Relaxed crystal structures

Ge7WTe16 (I-4), relaxed in r2SCAN+rVV10:
{"group": "I-4", "cell": {"a": 8.485, "c": 22.274}, "sites": [["Ge", "2a", 0, 0, 0], ["Ge", "2b", 0, 0, 0.5], ["Ge", "2c", 0, 0.5, 0.25], ["Ge", "8g", 0.2378, 0.2542, 0.1241], ["W", "2d", 0, 0.5, 0.75], ["Te", "8g", 0.0018, 0.743, 0.5631], ["Te", "8g", 0.0092, 0.2459, 0.8104], ["Te", "8g", 0.0123, 0.2429, 0.313], ["Te", "8g", 0.0204, 0.7381, 0.0602]]}

Ge7MoTe16 (I-4), relaxed in r2SCAN+rVV10:
{"group": "I-4", "cell": {"a": 8.467, "c": 22.272}, "sites": [["Ge", "2a", 0, 0, 0], ["Ge", "2b", 0, 0, 0.5], ["Ge", "2c", 0, 0.5, 0.25], ["Ge", "8g", 0.2381, 0.2536, 0.1244], ["Mo", "2d", 0, 0.5, 0.75], ["Te", "8g", 0.002, 0.7423, 0.5631], ["Te", "8g", 0.0088, 0.2453, 0.8106], ["Te", "8g", 0.0126, 0.2423, 0.3129], ["Te", "8g", 0.0204, 0.7378, 0.0604]]}

Ge7MoTe16 (C2), relaxed in r2SCANh:
{"group": "C2", "cell": {"a": 12.797, "b": 21.077, "c": 8.998, "beta": 134.66}, "sites": [["Ge", "2a", 0, 0, 0], ["Ge", "2a", 0, 0.4996, 0], ["Ge", "2b", 0, 0.2499, 0.5], ["Ge", "4c", 0.2434, 0.124, 0.4978], ["Ge", "4c", 0.2464, 0.3756, 0.989], ["Mo", "2b", 0, 0.7498, 0.5], ["Te", "4c", 0.0002, 0.0599, 0.7485], ["Te", "4c", 0.0013, 0.3129, 0.7482], ["Te", "4c", 0.0044, 0.8122, 0.7466], ["Te", "4c", 0.0083, 0.5629, 0.2536], ["Te", "4c", 0.2399, 0.6877, 0.7371], ["Te", "4c", 0.2445, 0.4375, 0.2372], ["Te", "4c", 0.2455, 0.1879, 0.7461], ["Te", "4c", 0.2492, 0.9406, 0.2518]]}

Ge7IrTe16 (I-4), relaxed in r2SCAN+rVV10:
{"group": "I-4", "cell": {"a": 8.367, "c": 22.097}, "sites": [["Ge", "2a", 0, 0, 0], ["Ge", "2b", 0, 0, 0.5], ["Ge", "2c", 0, 0.5, 0.25], ["Ge", "8g", 0.2406, 0.2427, 0.1261], ["Ir", "2d", 0, 0.5, 0.75], ["Te", "8g", 0.006, 0.7368, 0.5635], ["Te", "8g", 0.0146, 0.2382, 0.8059], ["Te", "8g", 0.0084, 0.2384, 0.3128], ["Te", "8g", 0.0224, 0.7392, 0.0632]]}

Ge7TaTe16 (I-4), relaxed in r2SCAN+rVV10:
{"group": "I-4", "cell": {"a": 8.583, "c": 22.027}, "sites": [["Ge", "2a", 0, 0, 0], ["Ge", "2b", 0, 0, 0.5], ["Ge", "2c", 0, 0.5, 0.25], ["Ge", "8g", 0.2398, 0.2568, 0.1237], ["Ta", "2d", 0, 0.5, 0.75], ["Te", "8g", 0.0019, 0.7451, 0.5635], ["Te", "8g", 0.0031, 0.2389, 0.8119], ["Te", "8g", 0.0118, 0.2447, 0.3131], ["Te", "8g", 0.0146, 0.7381, 0.0591]]}

RhGe7Te16 (C2), relaxed in r2SCAN+rVV10:
{"group": "C2", "cell": {"a": 11.752, "b": 22.029, "c": 8.36, "beta": 134.38}, "sites": [["Rh", "2a", 0, 0, 0], ["Ge", "2a", 0, 0.491, 0], ["Ge", "2b", 0, 0.2372, 0.5], ["Ge", "2b", 0, 0.7416, 0.5], ["Ge", "4c", 0.2357, 0.6132, 0.4948], ["Ge", "4c", 0.243, 0.8662, 0.9922], ["Te", "4c", 0.0006, 0.1753, 0.7669], ["Te", "4c", 0.008, 0.4277, 0.2699], ["Te", "4c", 0.0159, 0.9315, 0.2536], ["Te", "4c", 0.023, 0.6782, 0.7834], ["Te", "4c", 0.2218, 0.5447, 0.7363], ["Te", "4c", 0.2387, 0.0535, 0.7478], ["Te", "4c", 0.2392, 0.8015, 0.2499], ["Te", "4c", 0.2422, 0.3069, 0.2626]]}

PtGe7Te16 (I-4), relaxed in r2SCAN+rVV10:
{"group": "I-4", "cell": {"a": 8.32, "c": 22.075}, "sites": [["Pt", "2a", 0, 0, 0], ["Ge", "2b", 0, 0, 0.5], ["Ge", "2c", 0, 0.5, 0.25], ["Ge", "2d", 0, 0.5, 0.75], ["Ge", "8g", 0.2387, 0.2605, 0.3773], ["Te", "8g", 0.0052, 0.7652, 0.814], ["Te", "8g", 0.0096, 0.2619, 0.5635], ["Te", "8g", 0.0149, 0.275, 0.0536], ["Te", "8g", 0.0227, 0.7621, 0.3131]]}

PdGe7Te16 (I-4), relaxed in r2SCAN+rVV10:
{"group": "I-4", "cell": {"a": 8.285, "c": 22.138}, "sites": [["Pd", "2a", 0, 0, 0], ["Ge", "2b", 0, 0, 0.5], ["Ge", "2c", 0, 0.5, 0.25], ["Ge", "2d", 0, 0.5, 0.75], ["Ge", "8g", 0.2378, 0.2609, 0.3775], ["Te", "8g", 0.0053, 0.766, 0.8142], ["Te", "8g", 0.0107, 0.2623, 0.5637], ["Te", "8g", 0.0151, 0.278, 0.0541], ["Te", "8g", 0.0233, 0.7635, 0.3127]]}

AgGe7Te16 (I-4), relaxed in r2SCAN+rVV10:
{"group": "I-4", "cell": {"a": 8.231, "c": 22.55}, "sites": [["Ag", "2a", 0, 0, 0], ["Ge", "2b", 0, 0, 0.5], ["Ge", "2c", 0, 0.5, 0.25], ["Ge", "2d", 0, 0.5, 0.75], ["Ge", "8g", 0.2371, 0.2554, 0.3759], ["Te", "8g", 0.0087, 0.7648, 0.815], ["Te", "8g", 0.0114, 0.2644, 0.5623], ["Te", "8g", 0.0168, 0.284, 0.0629], ["Te", "8g", 0.0192, 0.7721, 0.3084]]}

Ge7OsTe16 (I-4), relaxed in r2SCAN+rVV10:
{"group": "I-4", "cell": {"a": 8.424, "c": 22.176}, "sites": [["Ge", "2a", 0, 0, 0], ["Ge", "2b", 0, 0, 0.5], ["Ge", "2c", 0, 0.5, 0.25], ["Ge", "8g", 0.243, 0.2443, 0.1241], ["Os", "2d", 0, 0.5, 0.75], ["Te", "8g", 0.0048, 0.2396, 0.3127], ["Te", "8g", 0.0073, 0.7386, 0.5626], ["Te", "8g", 0.0137, 0.2466, 0.8084], ["Te", "8g", 0.0209, 0.7402, 0.063]]}
